Relaxed structures from a DFT study of one Sb atom on free-standing pristine monolayer 1T-PtSe2

They can include metastable forms and reference structures, such as a clean host or a free molecule. Learned potentials proposed many of the starting structures, and made any amorphous part.

A slab (Pt16SbSe32, net moment 1 μB), relaxed in r2SCAN+rVV10:
49
Lattice="14.737 0 0 -7.3685 12.7626 0 0 0 17" pbc="T T F"
Se 0.916 2.655 6.23
Se 4.665 2.694 6.203
Se 8.193 2.696 6.161
Se 11.967 2.652 6.218
Se 6.431 5.748 6.16
Se -0.924 5.849 6.226
Se 2.758 5.848 6.233
Se 10.124 5.848 6.216
Se -2.767 9.041 6.227
Se 0.913 9.037 6.229
Se 4.599 9.045 6.229
Se 8.278 9.04 6.22
Se -4.613 12.231 6.23
Se -0.926 12.23 6.234
Se 2.763 12.225 6.227
Se 6.428 12.222 6.211
Pt 2.797 1.617 7.546
Pt 10.097 1.608 7.505
Pt 13.797 1.598 7.543
Pt 8.278 4.78 7.534
Pt 11.962 4.783 7.542
Pt 6.439 7.941 7.506
Pt 10.121 7.971 7.544
Pt 8.281 11.153 7.544
Pt 6.446 1.597 7.558
Pt 0.916 4.785 7.558
Pt 4.605 4.786 7.557
Pt -0.928 7.974 7.555
Pt 2.758 7.974 7.555
Pt -2.768 11.166 7.558
Pt 0.915 11.166 7.554
Pt 4.595 11.164 7.562
Se 0.84 0.488 8.896
Se 4.603 0.536 8.882
Se 8.291 0.543 8.862
Se 11.991 0.515 8.916
Se -0.935 3.72 8.876
Se 2.765 3.722 8.881
Se 6.45 3.726 8.886
Se 10.112 3.713 8.851
Se -2.775 6.907 8.874
Se 0.914 6.91 8.883
Se 4.613 6.91 8.862
Se 8.27 6.902 8.853
Se -4.617 10.097 8.877
Se -0.928 10.102 8.883
Se 2.755 10.101 8.883
Se 6.439 10.134 8.919
Sb 6.758 12.41 10.84

A slab (Pt16SbSe32, net moment 1 μB), relaxed in r2SCAN+rVV10:
49
Lattice="14.737 0 0 -7.3685 12.7626 0 0 0 17" pbc="T T F"
Se 4.663 2.692 6.292
Se 8.296 2.657 6.287
Se 11.955 2.671 6.328
Se -0.911 5.843 6.342
Se 2.771 5.845 6.338
Se 6.449 5.786 6.295
Se 10.142 5.827 6.319
Se 0.932 9.034 6.341
Se -0.896 12.233 6.317
Se 2.745 12.24 6.328
Se 0.918 2.634 6.354
Se -2.761 9.038 6.352
Se 4.624 9.053 6.352
Se 8.308 9.118 6.421
Se -4.665 12.175 6.42
Se 6.488 12.207 6.439
Pt 2.806 1.587 7.639
Pt 6.466 1.597 7.644
Pt 8.297 4.769 7.646
Pt 6.475 7.944 7.641
Pt 10.122 1.601 7.653
Pt 13.788 1.605 7.691
Pt -2.759 4.785 7.666
Pt 0.93 4.777 7.667
Pt 4.616 4.78 7.661
Pt -4.595 7.963 7.673
Pt -0.909 7.97 7.667
Pt 2.775 7.973 7.666
Pt -2.747 11.165 7.67
Pt 0.923 11.164 7.664
Pt 4.583 11.186 7.689
Pt -6.438 11.163 7.85
Se 4.633 0.537 8.986
Se 8.29 0.535 8.983
Se 11.948 0.545 9.03
Se -0.926 3.735 8.999
Se 2.785 3.704 8.972
Se 6.464 3.712 8.979
Se 10.129 3.72 8.984
Se -2.755 6.904 8.991
Se 0.935 6.905 8.991
Se 4.631 6.903 8.974
Se 8.298 6.887 8.988
Se -0.909 10.102 8.988
Se 2.749 10.101 8.998
Se 0.928 0.687 9.145
Se 6.307 10.016 9.147
Se -4.524 10.059 9.1
Sb 7.904 11.38 10.713

A slab (Pt16SbSe32, net moment 1 μB), relaxed in r2SCAN+rVV10:
49
Lattice="14.737 0 0 -7.3685 12.7626 0 0 0 17" pbc="T T F"
Se 0.904 2.659 6.236
Se 4.708 2.708 6.177
Se 8.183 2.707 6.176
Se 11.987 2.658 6.236
Se 6.445 5.801 6.169
Se -0.923 5.861 6.226
Se 2.762 5.858 6.217
Se 10.129 5.858 6.217
Se 4.598 9.049 6.215
Se 8.292 9.049 6.214
Se -2.761 9.054 6.23
Se 0.915 9.054 6.23
Se -4.613 12.246 6.24
Se -0.923 12.243 6.246
Se 2.767 12.246 6.24
Se 6.445 12.22 6.223
Pt 2.798 1.637 7.523
Pt 10.093 1.638 7.523
Pt -2.767 4.794 7.549
Pt 0.921 4.794 7.55
Pt 4.613 4.799 7.537
Pt 8.277 4.799 7.537
Pt -4.607 7.981 7.546
Pt 2.76 7.981 7.546
Pt 6.445 7.965 7.505
Pt 6.445 1.605 7.574
Pt 13.814 1.595 7.562
Pt -0.923 7.987 7.556
Pt -2.766 11.178 7.565
Pt 0.92 11.178 7.565
Pt 4.608 11.151 7.561
Pt 8.283 11.151 7.56
Se 0.883 0.481 8.93
Se 12.008 0.481 8.931
Se 4.596 0.555 8.879
Se 8.295 0.555 8.879
Se -0.923 3.73 8.885
Se 2.777 3.735 8.862
Se 6.446 3.746 8.886
Se 10.114 3.735 8.861
Se -2.769 6.919 8.877
Se 0.922 6.919 8.877
Se 4.615 6.919 8.855
Se 8.276 6.919 8.854
Se -4.607 10.1 8.883
Se -0.923 10.113 8.889
Se 2.761 10.101 8.884
Se 6.446 10.105 8.9
Sb 13.816 0.169 10.831

A slab (Pt16SbSe32, net moment 1 μB), relaxed in r2SCAN+rVV10:
49
Lattice="14.737 0 0 -7.3685 12.7626 0 0 0 17" pbc="T T F"
Se 0.961 2.674 6.22
Se 4.736 2.719 6.162
Se 8.264 2.717 6.204
Se 12.012 2.677 6.231
Se 6.498 5.77 6.161
Se -0.885 5.871 6.227
Se 2.804 5.87 6.217
Se 10.17 5.871 6.235
Se -2.722 9.06 6.23
Se 0.958 9.063 6.228
Se 4.65 9.062 6.22
Se 8.329 9.067 6.229
Se -4.571 12.247 6.229
Se 6.5 12.244 6.212
Se -0.882 12.252 6.235
Se 2.804 12.253 6.231
Pt -0.869 1.62 7.545
Pt 2.832 1.63 7.506
Pt 10.131 1.639 7.547
Pt 0.966 4.805 7.544
Pt 4.651 4.803 7.535
Pt 2.807 7.993 7.544
Pt 6.489 7.963 7.506
Pt 4.648 11.175 7.544
Pt 6.482 1.62 7.559
Pt -2.725 4.807 7.559
Pt 8.324 4.808 7.559
Pt -4.566 7.997 7.556
Pt -0.88 7.996 7.556
Pt -6.404 11.186 7.563
Pt -2.724 11.188 7.556
Pt 0.959 11.189 7.559
Se 0.935 0.535 8.919
Se 12.088 0.509 8.897
Se 4.638 0.565 8.863
Se 8.325 0.559 8.883
Se -0.875 3.741 8.878
Se 2.817 3.735 8.853
Se 6.479 3.748 8.887
Se 10.164 3.743 8.883
Se -2.723 6.933 8.884
Se 0.967 6.93 8.875
Se 4.658 6.925 8.853
Se 8.315 6.933 8.863
Se -4.564 10.123 8.884
Se -0.88 10.125 8.884
Se 2.808 10.119 8.878
Se 6.489 10.156 8.919
Sb 6.174 12.432 10.839

A slab (Pt16SbSe32, net moment 1 μB), relaxed in r2SCAN+rVV10:
49
Lattice="14.737 0 0 -7.3685 12.7626 0 0 0 17" pbc="T T F"
Se 8.288 8.876 6.438
Se 6.462 5.775 6.492
Se 10.113 5.775 6.492
Se 4.572 2.58 6.626
Se 8.287 2.588 6.588
Se 12.003 2.58 6.626
Se -0.917 5.862 6.576
Se 2.755 5.862 6.576
Se -2.772 9.069 6.6
Se 0.919 9.052 6.602
Se 4.611 9.069 6.6
Se 0.919 2.684 6.706
Se -0.959 12.205 6.652
Se 2.797 12.205 6.652
Se -4.726 12.247 6.863
Se 6.564 12.247 6.863
Pt 6.442 7.901 7.847
Pt 10.133 7.9 7.847
Pt 8.288 4.735 7.861
Pt 0.919 4.841 7.95
Pt 4.612 4.772 7.864
Pt 11.963 4.772 7.864
Pt -0.93 7.987 7.916
Pt 2.769 7.987 7.916
Pt 6.44 1.567 7.956
Pt 10.135 1.567 7.956
Pt -2.783 11.167 8.01
Pt 0.919 11.156 7.952
Pt 4.621 11.167 8.011
Pt -0.915 1.674 8.09
Pt 2.753 1.674 8.09
Pt 8.288 10.946 8.081
Se 6.443 3.722 9.22
Se 10.132 3.722 9.22
Se -2.776 6.878 9.201
Se 4.614 6.878 9.202
Se 8.288 6.851 9.161
Se 8.288 0.521 9.285
Se -0.965 3.868 9.302
Se 2.803 3.868 9.302
Se 0.919 6.958 9.253
Se -4.516 9.921 9.326
Se 6.355 9.921 9.326
Se -0.916 10.089 9.276
Se 2.754 10.089 9.276
Se 4.605 0.537 9.356
Se 11.969 0.537 9.356
Se 0.919 1.405 9.782
Sb -6.449 11.747 10.562

A slab (Pt16SbSe32, net moment 1 μB), relaxed in r2SCAN+rVV10:
49
Lattice="14.737 0 0 -7.3685 12.7626 0 0 0 17" pbc="T T F"
Se 8.247 2.701 6.453
Se 11.935 2.709 6.515
Se 6.46 5.795 6.453
Se 4.557 9.028 6.516
Se 8.312 8.985 6.515
Se 2.727 12.199 6.515
Se 4.537 2.622 6.579
Se -0.916 5.813 6.635
Se 2.702 5.809 6.582
Se 10.138 5.856 6.554
Se 0.871 9.013 6.569
Se -2.794 9.066 6.635
Se -0.989 12.202 6.582
Se 6.418 12.216 6.66
Se 0.96 2.525 6.909
Se -4.704 12.335 6.909
Pt 6.458 1.594 7.846
Pt 10.086 1.604 7.787
Pt 4.608 4.799 7.846
Pt 8.281 4.783 7.844
Pt 6.43 7.936 7.788
Pt 11.965 4.77 7.925
Pt -0.944 7.965 7.934
Pt 2.728 7.954 7.875
Pt 10.111 7.98 7.925
Pt 4.533 11.128 7.892
Pt 0.882 11.151 7.875
Pt 13.724 1.541 8.036
Pt 0.91 4.763 8.01
Pt 8.195 11.118 8.036
Pt -2.791 11.172 8.01
Pt 2.902 1.678 8.258
Se 8.292 0.544 9.152
Se 11.783 0.496 9.235
Se 6.451 3.727 9.163
Se 10.093 3.691 9.177
Se 4.615 6.912 9.152
Se 8.241 6.898 9.177
Se 6.319 9.96 9.235
Se 2.705 10.072 9.205
Se -0.971 3.7 9.322
Se -2.79 6.899 9.263
Se 0.909 6.925 9.255
Se -4.651 10.075 9.322
Se -0.919 10.091 9.255
Se 4.809 0.523 9.353
Se 2.856 3.906 9.353
Sb 7.33 12.742 9.974
Se 2.03 1.175 10.547

A slab (Pt16SbSe32, net moment 1 μB), relaxed in r2SCAN+rVV10:
49
Lattice="14.737 0 0 -7.3685 12.7626 0 0 0 17" pbc="T T F"
Se 4.677 2.703 5.895
Se 8.287 2.669 5.926
Se 11.911 2.704 5.897
Se 6.452 5.846 5.926
Se 10.136 5.854 5.93
Se 4.596 9.04 5.949
Se 8.294 8.968 5.898
Se 2.756 12.227 5.949
Se 0.92 2.635 6.021
Se -0.91 5.847 5.967
Se 2.754 5.845 5.964
Se 0.915 9.039 5.959
Se -2.761 9.053 5.966
Se -4.626 12.243 6.018
Se -0.93 12.229 5.962
Se 6.441 12.229 5.991
Pt 2.819 1.627 7.342
Pt 6.466 1.603 7.269
Pt 10.12 1.604 7.255
Pt 13.763 1.599 7.319
Pt -2.763 4.788 7.275
Pt 0.924 4.784 7.313
Pt 4.618 4.801 7.271
Pt 8.294 4.792 7.256
Pt -4.606 7.98 7.273
Pt -0.921 7.979 7.29
Pt 2.758 7.976 7.284
Pt 6.448 7.968 7.255
Pt 8.267 11.124 7.316
Pt -2.764 11.174 7.311
Pt 0.916 11.167 7.284
Pt 4.591 11.162 7.29
Se 4.656 0.549 8.632
Se 8.299 0.535 8.604
Se 11.933 0.529 8.622
Se -0.941 3.733 8.633
Se 6.461 3.733 8.588
Se 10.127 3.724 8.59
Se 2.802 3.759 8.634
Se -2.768 6.914 8.61
Se 0.921 6.917 8.62
Se 4.611 6.924 8.604
Se 8.287 6.913 8.59
Se -4.607 10.087 8.632
Se -0.919 10.105 8.619
Se 2.754 10.101 8.612
Se 6.424 10.077 8.622
Sb 0.951 0.558 8.745
Se 0.831 0.47 11.105

A slab (Pt16SbSe32, net moment 1 μB), relaxed in r2SCAN+rVV10:
49
Lattice="14.737 0 0 -7.3685 12.7626 0 0 0 17" pbc="T T F"
Se -4.383 12.334 6.025
Se 6.224 12.332 6.028
Se 4.65 2.746 6.097
Se 11.925 2.748 6.098
Se 8.288 2.782 6.127
Se 0.919 9.046 6.125
Se -0.916 12.299 6.059
Se 2.756 12.298 6.06
Se 0.919 2.636 6.158
Se -0.918 5.856 6.173
Se 2.756 5.856 6.173
Se -2.778 9.038 6.222
Se 4.616 9.038 6.223
Se 6.465 5.974 6.258
Se 10.111 5.975 6.259
Se 8.287 9.398 6.763
Pt 6.469 1.655 7.422
Pt 10.107 1.655 7.423
Pt 0.919 11.207 7.399
Pt 2.831 1.589 7.459
Pt 13.744 1.59 7.46
Pt -2.764 4.814 7.504
Pt 0.919 4.772 7.49
Pt 4.602 4.814 7.503
Pt 8.288 4.86 7.546
Pt -0.902 7.983 7.496
Pt 2.74 7.983 7.496
Pt -2.692 11.205 7.461
Pt 4.531 11.205 7.463
Pt -4.541 8.031 7.696
Pt 6.379 8.03 7.696
Sb 0.919 0.409 8.719
Se 8.288 0.56 8.735
Se 4.674 0.569 8.773
Se 11.901 0.569 8.773
Se -0.924 3.706 8.819
Se 2.762 3.705 8.818
Se 6.446 3.743 8.818
Se 10.129 3.743 8.819
Se 0.919 6.9 8.818
Se -0.852 10.134 8.79
Se 2.69 10.133 8.791
Se -2.674 6.889 8.891
Se 4.512 6.888 8.891
Pt 8.287 10.607 8.887
Se 8.287 6.936 8.988
Se -4.116 10.067 9.128
Se 5.954 10.064 9.13
Se -6.45 12.156 10.975

A slab (Pt16SbSe32, net moment 1 μB), relaxed in r2SCAN+rVV10:
49
Lattice="14.737 0 0 -7.3685 12.7626 0 0 0 17" pbc="T T F"
Sb -5.947 11.458 6.437
Se -3.852 12.668 7.218
Se 0.921 2.664 7.644
Se -2.76 9.041 7.644
Se 8.325 2.682 7.748
Se 11.954 2.658 7.725
Se 4.708 2.768 7.698
Se -0.933 5.845 7.715
Se 10.119 5.837 7.725
Se 8.174 8.87 7.674
Se 6.24 12.219 7.673
Se -0.777 12.269 7.698
Se 2.76 5.848 7.78
Se 6.409 5.842 7.799
Se 0.916 9.042 7.781
Se 4.549 9.01 7.84
Se 2.735 12.204 7.8
Pt 2.832 1.629 8.91
Pt 8.094 11.057 8.917
Pt -2.702 11.214 8.91
Pt 13.822 1.58 8.99
Pt 0.896 4.768 9.044
Pt 11.961 4.781 9.048
Pt -0.951 7.968 9.044
Pt 10.12 7.993 8.99
Pt 6.492 1.624 9.051
Pt 10.142 1.595 9.084
Pt 4.586 4.788 9.136
Pt 8.292 4.799 9.085
Pt 2.716 7.952 9.139
Pt 0.911 11.153 9.137
Pt 6.381 7.936 9.154
Pt 4.535 11.133 9.154
Se 0.992 0.437 10.136
Se -4.654 10.216 10.136
Se 4.623 0.544 10.294
Se -0.929 3.679 10.349
Se -2.807 6.932 10.348
Se 8.294 0.544 10.425
Se 11.999 0.541 10.4
Se 2.708 3.657 10.375
Se 6.458 3.724 10.425
Se 10.139 3.729 10.399
Se 0.857 6.878 10.412
Se 8.308 6.935 10.4
Se -1.008 10.092 10.375
Se 4.53 6.89 10.508
Se 2.704 10.053 10.508
Se 6.302 10.022 10.563

A slab (Pt16SbSe32, net moment 1 μB), relaxed in r2SCAN+rVV10:
49
Lattice="14.737 0 0 -7.3685 12.7626 0 0 0 17" pbc="T T F"
Se 6.212 12.157 6.495
Se 11.892 2.748 6.587
Se 8.292 2.766 6.633
Se 2.692 12.253 6.588
Se 4.592 2.709 6.695
Se 2.725 5.86 6.724
Se 6.503 5.935 6.721
Se 0.865 9.033 6.692
Se 4.569 8.991 6.72
Se -1.052 12.265 6.706
Se 1.026 2.629 6.825
Se -0.92 5.847 6.752
Se 10.121 5.915 6.773
Se -2.814 9.076 6.865
Se -4.641 12.363 7.019
Se 8.305 9.15 7.086
Pt 13.744 1.531 7.863
Pt 10.102 1.624 7.932
Pt 6.469 1.649 7.992
Pt 11.979 4.765 8.042
Pt 4.613 4.852 8.019
Pt 2.708 7.975 8.043
Pt 0.857 11.194 7.962
Pt 4.467 11.153 7.97
Pt 0.916 4.781 8.093
Pt 8.293 4.823 8.065
Pt -0.931 7.977 8.089
Pt -4.554 7.952 8.235
Pt 6.374 7.977 8.152
Pt -2.78 11.202 8.221
Pt 2.94 1.76 8.306
Sb -6.673 12.508 8.685
Se 11.911 0.535 9.233
Se 8.294 0.556 9.28
Se -0.924 3.583 9.322
Se 10.129 3.698 9.34
Se 6.449 3.756 9.344
Se 2.644 10.13 9.325
Se 0.898 6.913 9.401
Se 4.529 6.906 9.394
Se -0.884 10.128 9.391
Se 4.795 0.618 9.505
Se 2.829 3.908 9.459
Se -2.69 6.825 9.462
Se 8.258 6.904 9.521
Pt 8.195 10.184 9.502
Se 5.846 9.945 9.666
Se -4.183 9.903 9.825
Se 1.865 1.022 10.505

A slab (Pt16SbSe32, net moment 1 μB), relaxed in r2SCAN+rVV10:
49
Lattice="14.737 0 0 -7.3685 12.7626 0 0 0 17" pbc="T T F"
Se 8.298 2.675 6.406
Se 6.474 5.839 6.401
Se 4.516 2.597 6.528
Se 11.928 2.693 6.458
Se 2.703 5.82 6.511
Se 10.138 5.851 6.483
Se 0.891 9.017 6.511
Se 4.577 9.034 6.49
Se 8.299 8.98 6.461
Se -0.969 12.186 6.512
Se 2.75 12.202 6.491
Se -0.914 5.815 6.559
Se -2.786 9.056 6.558
Se 6.455 12.227 6.642
Se -4.68 12.323 6.85
Se 0.968 2.54 6.851
Pt 6.456 1.589 7.761
Pt 10.095 1.585 7.785
Pt 4.607 4.785 7.757
Pt 8.286 4.778 7.773
Pt 11.953 4.781 7.845
Pt 6.425 7.941 7.784
Pt 2.738 7.957 7.825
Pt 10.119 7.956 7.845
Pt 0.898 11.147 7.825
Pt 0.908 4.776 7.942
Pt -0.936 7.963 7.863
Pt 4.563 11.136 7.863
Pt -2.772 11.155 7.941
Pt 13.726 1.593 7.987
Pt 8.25 11.082 7.989
Pt 2.905 1.672 8.215
Se 8.269 0.537 9.107
Se 6.448 3.718 9.075
Se 10.096 3.704 9.124
Se 4.604 6.88 9.103
Se 8.259 6.883 9.124
Se 11.82 0.504 9.204
Se -2.783 6.898 9.19
Se 0.909 6.93 9.193
Se 6.353 9.971 9.203
Se -0.908 10.079 9.192
Se 2.723 10.074 9.16
Se 4.827 0.501 9.293
Se -0.982 3.742 9.256
Se 2.851 3.925 9.293
Se -4.611 10.037 9.26
Sb 0.155 0.091 9.78
Se 2.146 1.277 10.599

A slab (Pt16SbSe32, net moment 1 μB), relaxed in r2SCAN+rVV10:
49
Lattice="14.737 0 0 -7.3685 12.7626 0 0 0 17" pbc="T T F"
Se 8.28 8.665 6.922
Se -4.274 12.445 6.922
Se 6.097 12.445 6.922
Se 4.634 2.694 7.144
Se 11.925 2.694 7.143
Se 6.442 5.825 7.144
Se 10.118 5.825 7.144
Se -0.896 12.273 7.144
Se 2.719 12.273 7.144
Se 0.911 2.699 7.167
Se 8.28 2.677 7.173
Se -0.925 5.87 7.196
Se 2.748 5.871 7.196
Se -2.753 9.046 7.167
Se 4.576 9.047 7.168
Se 0.912 9.051 7.196
Sb -6.457 11.185 7.631
Pt -0.951 1.645 8.475
Pt 2.773 1.645 8.476
Pt 6.447 1.619 8.497
Pt 10.112 1.619 8.496
Pt -2.77 4.805 8.513
Pt 0.912 4.807 8.524
Pt 4.593 4.805 8.514
Pt 8.28 4.793 8.497
Pt -4.597 7.961 8.476
Pt -0.927 7.992 8.524
Pt 2.751 7.993 8.525
Pt 6.42 7.961 8.476
Pt -2.735 11.186 8.476
Pt 0.912 11.182 8.514
Pt 4.558 11.186 8.476
Se 4.592 0.547 9.816
Se 11.968 0.548 9.816
Se 8.28 0.551 9.833
Se -0.931 3.717 9.832
Se 2.753 3.717 9.833
Se 6.439 3.739 9.833
Se 10.121 3.739 9.832
Se -2.792 6.942 9.832
Se 4.616 6.942 9.833
Se 8.28 6.935 9.816
Se -0.95 10.132 9.833
Se 2.774 10.133 9.833
Se 0.912 6.931 9.858
Se 0.911 0.855 10.025
Se -4.35 9.968 10.026
Se 6.174 9.969 10.026
Pt -6.456 11.185 10.078
